Relaxed crystal structures

Tl5I2Cl3 (C2/m), relaxed in r2SCAN+rVV10:
{"group": "C2/m", "cell": {"a": 16.591, "b": 4.673, "c": 11.465, "beta": 125.59}, "sites": [["Tl", "2a", 0, 0, 0], ["Tl", "4i", 0.0894, 0, 0.4219], ["Tl", "4i", 0.2929, 0, 0.1961], ["I", "4i", 0.3446, 0, 0.7353], ["Cl", "2d", 0, 0.5, 0.5], ["Cl", "4i", 0.1183, 0, 0.8651]]}
